Relaxed structures: Imma Zn2SnO4(100) [spinel (110)] on F-43m TmNiSb(110)

1 cell of Zn2SnO4(100) on 2 of TmNiSb(110), with [010] along [001]; the film is strained by +1.8% and +0.0% in the plane and −0.9% along its normal. The learned potential PET-MAD placed the film on the substrate, for up to three pairs of terminations. DFT then relaxed up to 6 Å on each side of the interface, with the rest of the substrate held and the rest of the film rigid, and the same atoms of each slab alone.

The interface (20 Ni, 64 O, 20 Sb, 16 Sn, 20 Tm and 32 Zn atoms), relaxed in r2SCAN+rVV10:
172
Lattice="0 6.2332 0 -8.8151 0 0 0 0 60.48" pbc="T T F"
Sb -6.612 0.06 7.568
Sb -2.204 0.06 7.568
Tm -6.614 3.171 7.622
Tm -2.207 3.171 7.622
Ni -4.411 1.489 7.821
Ni -0.004 1.489 7.821
Tm -4.407 0.003 9.899
Tm 0 0.003 9.899
Sb -4.41 3.13 9.875
Sb -0.002 3.13 9.875
Ni -6.612 4.648 9.894
Ni -2.204 4.648 9.894
Sb -6.611 0 12.143
Sb -2.204 0 12.143
Ni -4.408 1.558 12.143
Ni 0 1.558 12.143
Tm -6.611 3.117 12.143
Tm -2.204 3.117 12.143
Tm -4.408 0 14.347
Tm 0 0 14.347
Sb -4.408 3.117 14.347
Sb 0 3.117 14.347
Ni -6.611 4.675 14.347
Ni -2.204 4.675 14.347
Sb -6.611 0 16.551
Sb -2.204 0 16.551
Ni -4.408 1.558 16.551
Ni 0 1.558 16.551
Tm -6.611 3.117 16.551
Tm -2.204 3.117 16.551
Tm -4.408 0 18.754
Tm 0 0 18.754
Sb -4.408 3.117 18.754
Sb 0 3.117 18.754
Ni -6.611 4.675 18.754
Ni -2.204 4.675 18.754
Sb -6.611 0 20.958
Sb -2.204 0 20.958
Ni -4.408 1.558 20.958
Ni 0 1.558 20.958
Tm -6.611 3.117 20.958
Tm -2.204 3.117 20.958
Sb -4.422 3.102 23.132
Sb -0.002 3.11 23.132
Ni -2.205 4.691 23.141
Ni -6.62 4.677 23.154
Tm -8.791 6.229 23.207
Tm -4.438 6.218 23.215
Tm -6.627 3.117 25.308
Tm -2.225 3.08 25.28
Sb -2.184 0.001 25.397
Ni -4.428 1.516 25.386
Ni 0 1.554 25.394
Sb -6.635 0.03 25.585
Sb -4.486 3.315 27.336
Sb -8.801 3.366 27.318
Ni -2.209 4.648 27.347
Ni -6.724 4.709 27.745
Tm -4.034 0.305 27.99
Tm -0.301 0.349 28.181
O -2.256 1.248 29.104
O -2.288 4.67 29.295
Zn -5.473 4.477 29.706
Zn -7.915 4.464 30.118
O -4.339 6.156 30.274
Sn -2.225 2.966 30.392
O -0.196 6.197 30.386
O -0.246 2.956 30.647
O -4.3 3.136 30.69
Sn -2.236 6.083 30.718
Zn -5.228 1.475 30.918
Zn -8.794 1.45 31.905
O -2.306 1.466 31.933
O -2.301 4.516 32.018
O -6.68 1.395 32.144
O -6.541 4.479 32.158
Zn -4.311 4.403 32.271
Zn -0.959 4.483 33.525
Sn -6.675 6.036 33.526
O -4.598 5.978 33.498
O -8.714 6.178 33.456
Zn -3.47 1.377 33.588
O -8.709 2.825 33.553
Sn -6.682 2.949 33.565
O -4.619 2.97 33.626
O -6.665 1.376 34.942
O -6.64 4.49 34.943
Zn -0.041 1.376 35.026
Zn -4.449 4.492 35.026
O -2.232 1.372 35.111
O -2.257 4.492 35.11
Zn -5.387 1.368 36.51
O -0.194 2.835 36.509
Sn -2.245 2.933 36.51
O -4.296 3.033 36.511
Zn -7.918 4.499 36.51
O -4.293 5.951 36.507
Sn -2.245 6.049 36.51
O -0.195 6.15 36.51
O -2.232 1.373 37.909
O -2.258 4.493 37.909
Zn -0.041 1.375 37.992
Zn -4.449 4.492 37.992
O -6.665 1.376 38.076
O -6.64 4.489 38.077
Zn -3.51 1.383 39.477
O -8.701 2.834 39.474
Sn -6.652 2.933 39.476
O -4.602 3.034 39.476
Zn -0.98 4.484 39.476
Sn -6.653 6.05 39.476
O -4.601 5.951 39.475
O -8.703 6.149 39.477
O -6.665 1.376 40.875
O -6.64 4.49 40.876
O -2.232 1.372 41.043
Zn -0.041 1.376 40.959
Zn -4.449 4.492 40.959
O -2.257 4.492 41.043
Zn -5.387 1.368 42.443
O -0.194 2.835 42.442
Sn -2.245 2.933 42.442
O -4.296 3.033 42.443
Zn -7.918 4.499 42.443
O -4.293 5.951 42.44
Sn -2.245 6.049 42.443
O -0.195 6.15 42.443
O -2.232 1.373 43.842
O -2.258 4.493 43.842
Zn -0.041 1.375 43.925
Zn -4.449 4.492 43.925
O -6.665 1.376 44.009
O -6.64 4.489 44.01
Zn -3.51 1.383 45.409
O -8.701 2.834 45.406
Sn -6.652 2.933 45.409
O -4.602 3.034 45.409
Zn -0.98 4.484 45.409
Sn -6.653 6.05 45.409
O -4.601 5.951 45.408
O -8.703 6.149 45.41
O -6.665 1.376 46.808
O -6.64 4.49 46.808
Zn -0.041 1.376 46.891
Zn -4.449 4.492 46.892
O -2.232 1.372 46.976
O -2.257 4.492 46.975
Zn -5.441 1.373 48.433
O -0.199 2.847 48.373
Sn -2.257 2.93 48.358
O -4.301 3.027 48.372
Zn -7.861 4.49 48.397
O -4.3 5.954 48.372
Sn -2.257 6.051 48.359
O -0.198 6.135 48.376
Zn -8.74 1.374 49.787
O -2.211 1.375 49.756
O -2.255 4.49 49.756
O -6.701 1.372 50.037
O -6.707 4.489 49.996
Zn -4.461 4.489 49.96
Zn -3.786 1.371 50.92
Zn -0.777 4.49 51.001
O -4.581 2.997 51.287
O -4.582 5.979 51.288
O -0.009 2.822 51.375
O -0.008 6.156 51.376
Sn -6.58 2.974 51.51
Sn -6.58 6.004 51.512
Zn -8.771 1.374 52.593
O -6.829 4.488 52.748
O -6.869 1.373 52.791

The strained slab of Imma Zn2SnO4(100) [spinel (110)] alone (64 O, 16 Sn and 32 Zn atoms), relaxed in r2SCAN+rVV10:
112
Lattice="0 6.2332 0 -8.8151 0 0 0 0 38.4" pbc="T T F"
O -2.464 1.351 7.411
O -2.507 4.467 7.373
Zn -4.428 4.468 7.55
Sn -2.229 2.869 8.651
Sn -2.228 6.066 8.651
O -4.454 3.022 8.785
O -4.454 5.913 8.785
O -0.233 2.844 8.872
O -0.233 6.09 8.873
Zn -5.21 1.351 9.18
Zn -8.251 4.467 9.276
O -2.339 4.467 10.13
O -2.357 1.351 10.162
Zn -0.098 1.351 10.197
O -6.707 1.351 10.407
O -6.667 4.468 10.413
Zn -4.378 4.468 10.371
Zn -1.09 4.468 11.732
Zn -3.5 1.351 11.768
O -8.753 2.819 11.781
Sn -6.711 2.912 11.803
O -4.656 2.994 11.784
O -4.657 5.943 11.784
Sn -6.712 6.025 11.804
O -8.753 6.118 11.784
O -6.715 1.353 13.184
O -6.689 4.467 13.184
Zn -0.09 1.353 13.267
Zn -4.498 4.469 13.267
O -2.281 1.349 13.352
O -2.307 4.47 13.351
O -4.343 5.928 14.748
Zn -5.436 1.345 14.751
O -0.242 2.812 14.75
Sn -2.294 2.91 14.751
O -4.345 3.01 14.752
Zn -7.967 4.476 14.752
Sn -2.294 6.027 14.751
O -0.244 6.127 14.751
O -2.281 1.351 16.151
Zn -0.09 1.352 16.234
Zn -4.498 4.47 16.234
O -2.307 4.47 16.15
O -6.714 1.353 16.318
O -6.689 4.466 16.318
Zn -3.559 1.36 17.718
O -8.75 2.811 17.715
Sn -6.701 2.91 17.718
O -4.651 3.011 17.718
Zn -1.029 4.462 17.718
O -4.65 5.929 17.716
Sn -6.702 6.027 17.717
O -8.752 6.127 17.718
O -6.715 1.353 19.116
O -6.689 4.467 19.117
Zn -0.09 1.353 19.2
Zn -4.498 4.469 19.2
O -2.281 1.349 19.285
O -2.307 4.47 19.284
Zn -5.436 1.345 20.684
O -0.242 2.812 20.683
Sn -2.294 2.91 20.684
O -4.345 3.01 20.685
Zn -7.967 4.476 20.684
O -4.343 5.928 20.681
Sn -2.294 6.027 20.684
O -0.244 6.127 20.684
O -2.281 1.351 22.083
O -2.307 4.47 22.083
Zn -0.09 1.352 22.166
Zn -4.498 4.47 22.166
O -6.714 1.353 22.25
O -6.689 4.466 22.251
O -8.75 2.811 23.648
O -4.65 5.929 23.649
Sn -6.702 6.027 23.65
Zn -3.559 1.36 23.651
Sn -6.701 2.91 23.65
O -4.651 3.011 23.651
Zn -1.029 4.462 23.65
O -8.752 6.127 23.651
O -6.715 1.353 25.049
O -6.689 4.467 25.05
Zn -0.09 1.353 25.133
Zn -4.498 4.469 25.133
O -2.281 1.349 25.217
O -2.307 4.47 25.217
O -0.248 2.824 26.614
Sn -2.306 2.907 26.6
O -4.349 3.005 26.614
Zn -7.91 4.467 26.638
O -4.349 5.931 26.613
Sn -2.306 6.028 26.6
O -0.247 6.112 26.617
Zn -5.49 1.35 26.674
Zn -8.789 1.352 28.028
O -2.26 1.352 27.997
O -2.304 4.468 27.998
O -6.756 4.466 28.237
Zn -4.51 4.466 28.201
O -6.75 1.349 28.278
Zn -3.835 1.349 29.162
Zn -0.826 4.467 29.243
O -4.63 2.974 29.529
O -4.631 5.956 29.53
O -0.059 2.799 29.616
O -0.057 6.133 29.617
Sn -6.629 2.951 29.752
Sn -6.629 5.981 29.753
Zn -0.004 1.351 30.834
O -6.918 1.351 31.032
O -6.878 4.465 30.989

The interface (20 Ni, 64 O, 20 Sb, 16 Sn, 20 Tm and 32 Zn atoms), relaxed in r2SCAN+rVV10:
172
Lattice="0 6.2332 0 -8.8151 0 0 0 0 60.48" pbc="T T F"
Sb -6.612 0.06 7.042
Sb -2.204 0.06 7.042
Tm -6.614 3.171 7.096
Tm -2.207 3.171 7.096
Ni -4.411 1.489 7.295
Ni -0.004 1.489 7.295
Sb -4.41 3.13 9.349
Sb -0.002 3.13 9.349
Tm -4.407 0.003 9.374
Tm 0 0.003 9.374
Ni -6.612 4.648 9.369
Ni -2.204 4.648 9.369
Sb -6.611 0 11.617
Sb -2.204 0 11.617
Ni -4.408 1.558 11.617
Ni 0 1.558 11.617
Tm -6.611 3.117 11.617
Tm -2.204 3.117 11.617
Tm -4.408 0 13.821
Tm 0 0 13.821
Sb -4.408 3.117 13.821
Sb 0 3.117 13.821
Ni -6.611 4.675 13.821
Ni -2.204 4.675 13.821
Sb -6.611 0 16.025
Sb -2.204 0 16.025
Ni -4.408 1.558 16.025
Ni 0 1.558 16.025
Tm -6.611 3.117 16.025
Tm -2.204 3.117 16.025
Tm -4.408 0 18.229
Tm 0 0 18.229
Sb -4.408 3.117 18.229
Sb 0 3.117 18.229
Ni -6.611 4.675 18.229
Ni -2.204 4.675 18.229
Sb -6.611 0 20.432
Sb -2.204 0 20.432
Ni -4.408 1.558 20.432
Ni 0 1.558 20.432
Tm -6.611 3.117 20.432
Tm -2.204 3.117 20.432
Sb -4.402 3.106 22.625
Sb -0.003 3.112 22.617
Ni -6.609 4.669 22.618
Ni -2.208 4.679 22.624
Tm -4.407 6.222 22.646
Tm -0.003 6.222 22.665
Ni -8.813 1.532 24.807
Ni -4.402 1.542 24.826
Tm -6.62 3.065 24.81
Tm -2.182 3.096 24.828
Sb -2.245 0.009 24.868
Sb -6.581 6.228 24.876
Sb -4.379 3.185 26.94
Ni -6.591 4.525 26.854
Ni -2.21 4.696 26.94
Sb -0.032 3.198 27.057
Tm -8.806 0.058 27.163
Tm -4.471 6.214 27.452
Zn -7.406 4.561 29.243
O -8.64 6.051 29.191
O -4.259 5.583 29.338
Sn -2.113 5.676 29.354
O -2.004 0.967 30.615
O -2.107 4.189 30.641
O -6.718 1.073 30.84
O -6.439 4.197 30.778
Zn -0.055 1.055 30.888
Zn -4.086 4.239 30.886
Zn -3.303 1.082 32.097
Sn -6.524 2.611 32.148
O -4.463 2.718 32.098
O -8.591 2.572 32.172
Zn -0.906 4.185 32.191
Sn -6.511 5.783 32.194
O -4.47 5.686 32.25
O -8.565 5.79 32.251
O -6.537 1.098 33.61
O -6.496 4.17 33.552
Zn -8.701 1.073 33.702
Zn -4.364 4.186 33.71
O -2.093 1.078 33.753
O -2.16 4.185 33.766
Zn -5.261 1.08 35.149
O -0.069 2.531 35.149
Sn -2.118 2.632 35.149
O -4.167 2.73 35.146
Zn -7.792 4.182 35.15
O -4.17 5.648 35.15
Sn -2.119 5.748 35.149
O -0.067 5.846 35.148
O -2.106 1.075 36.548
O -2.132 4.188 36.548
Zn -8.73 1.073 36.632
Zn -4.322 4.189 36.632
O -6.539 1.072 36.715
O -6.514 4.192 36.716
Zn -3.384 1.065 38.116
O -8.577 2.532 38.116
Sn -6.527 2.632 38.115
O -4.475 2.73 38.114
Zn -0.854 4.197 38.115
O -4.476 5.648 38.116
Sn -6.526 5.748 38.115
O -8.575 5.847 38.113
O -6.539 1.072 39.514
O -6.514 4.191 39.515
Zn -8.73 1.072 39.598
Zn -4.323 4.19 39.598
O -2.106 1.075 39.683
O -2.131 4.189 39.682
Zn -5.261 1.08 41.082
O -0.069 2.531 41.082
Sn -2.118 2.632 41.082
O -4.167 2.73 41.079
Zn -7.792 4.182 41.082
O -4.17 5.648 41.083
Sn -2.119 5.748 41.081
O -0.067 5.846 41.081
O -2.106 1.075 42.481
O -2.132 4.188 42.481
Zn -8.73 1.073 42.564
O -6.539 1.072 42.648
O -6.514 4.192 42.649
Zn -4.322 4.189 42.564
Zn -3.384 1.065 44.049
O -8.577 2.532 44.049
Sn -6.527 2.632 44.048
O -4.475 2.73 44.047
Zn -0.854 4.197 44.048
O -4.476 5.648 44.048
Sn -6.526 5.748 44.048
O -8.575 5.847 44.046
O -6.539 1.072 45.447
O -6.514 4.191 45.447
Zn -8.73 1.072 45.531
Zn -4.323 4.19 45.531
O -2.106 1.075 45.615
O -2.131 4.189 45.615
Zn -5.261 1.08 47.014
O -0.069 2.531 47.015
Sn -2.118 2.632 47.015
O -4.167 2.73 47.012
Zn -7.792 4.182 47.015
O -4.17 5.648 47.015
Sn -2.119 5.748 47.014
O -0.067 5.846 47.014
O -2.067 1.069 48.378
O -2.137 4.195 48.408
Zn -8.712 1.058 48.501
Zn -4.369 4.188 48.456
O -6.564 1.046 48.622
O -6.546 4.229 48.577
Zn -3.372 1.07 49.886
Sn -6.578 2.667 49.945
O -4.5 2.677 49.925
O -4.471 5.679 49.936
O -8.605 2.522 49.998
Zn -0.898 4.188 50.053
Sn -6.508 5.733 50.078
O -8.554 5.831 50.129
Zn -4.092 4.23 51.256
O -2.252 0.973 51.411
O -6.548 1.121 51.433
O -6.222 4.14 51.358
Zn -0.186 0.992 51.457
O -2.185 4.114 51.512
Zn -5.322 1.916 52.51
Sn -2.133 2.496 52.668
O -0.337 1.968 53.137
O -4.006 2.865 53.257

The strained slab of Imma Zn2SnO4(100) [spinel (110)] alone (64 O, 16 Sn and 32 Zn atoms), relaxed in r2SCAN+rVV10:
112
Lattice="0 6.2332 0 -8.8151 0 0 0 0 38.4" pbc="T T F"
O -0.258 5.838 7.003
O -3.903 4.965 7.162
Sn -2.115 5.505 7.623
Zn -7.765 4.929 7.802
O -2.061 0.887 8.78
Zn -4.038 3.987 8.842
O -6.838 0.928 8.936
O -1.976 3.993 8.886
O -6.528 4.136 8.866
Zn -0.163 1.022 9.056
Zn -3.338 0.965 10.249
Sn -6.551 2.518 10.218
O -4.508 2.607 10.161
O -4.455 5.537 10.294
Sn -6.478 5.683 10.345
O -8.584 2.46 10.371
Zn -0.871 4.086 10.421
O -8.554 5.694 10.367
O -6.508 1.01 11.714
O -6.493 4.061 11.671
Zn -8.679 0.97 11.847
Zn -4.351 4.08 11.794
O -2.105 0.979 11.888
O -2.178 4.088 11.919
Zn -5.269 0.982 13.281
O -0.076 2.433 13.281
Sn -2.126 2.534 13.281
O -4.175 2.632 13.278
Zn -7.799 4.084 13.281
O -4.177 5.55 13.281
Sn -2.126 5.65 13.281
O -0.075 5.748 13.28
O -2.114 0.977 14.68
O -2.139 4.09 14.68
Zn -8.738 0.975 14.764
O -6.546 0.974 14.847
O -6.521 4.094 14.848
Zn -4.33 4.091 14.763
Zn -3.392 0.967 16.248
O -8.585 2.434 16.248
Sn -6.534 2.534 16.247
O -4.482 2.632 16.246
Zn -0.861 4.099 16.247
O -4.484 5.55 16.247
O -8.582 5.749 16.245
Sn -6.533 5.65 16.247
O -6.547 0.974 17.646
O -6.521 4.093 17.647
Zn -8.738 0.974 17.73
Zn -4.33 4.092 17.73
O -2.114 0.978 17.814
O -2.139 4.091 17.814
Zn -5.269 0.982 19.214
O -0.076 2.433 19.214
Sn -2.126 2.534 19.214
O -4.175 2.632 19.211
Zn -7.799 4.084 19.214
O -4.177 5.55 19.214
Sn -2.126 5.65 19.213
O -0.075 5.748 19.213
O -2.114 0.977 20.613
O -2.139 4.09 20.613
Zn -8.738 0.975 20.696
Zn -4.33 4.091 20.696
O -6.546 0.974 20.78
O -6.521 4.094 20.781
Zn -3.392 0.967 22.18
O -8.585 2.434 22.181
Sn -6.534 2.534 22.18
O -4.482 2.632 22.179
Zn -0.861 4.099 22.18
O -4.484 5.55 22.18
O -8.582 5.749 22.177
Sn -6.533 5.65 22.18
O -6.547 0.974 23.579
O -6.521 4.093 23.579
Zn -8.738 0.974 23.663
O -2.114 0.978 23.747
Zn -4.33 4.092 23.663
O -2.139 4.091 23.746
Zn -5.269 0.982 25.146
O -0.076 2.433 25.147
Sn -2.126 2.534 25.146
O -4.175 2.632 25.144
Zn -7.799 4.084 25.147
O -4.177 5.55 25.147
Sn -2.126 5.65 25.146
O -0.075 5.748 25.145
O -2.074 0.97 26.51
O -2.145 4.097 26.54
Zn -8.719 0.96 26.633
Zn -4.377 4.09 26.588
O -6.554 4.13 26.708
O -6.572 0.948 26.754
Zn -3.379 0.972 28.018
O -8.612 2.424 28.13
Sn -6.585 2.569 28.077
O -4.508 2.579 28.057
O -4.479 5.581 28.068
Zn -0.906 4.09 28.184
Sn -6.516 5.635 28.21
O -8.561 5.733 28.261
Zn -4.099 4.132 29.388
O -2.26 0.875 29.543
O -6.23 4.042 29.49
Zn -0.193 0.894 29.588
O -6.555 1.023 29.565
O -2.192 4.016 29.643
Zn -5.329 1.818 30.642
Sn -2.14 2.398 30.8
O -0.344 1.87 31.269
O -4.013 2.767 31.389
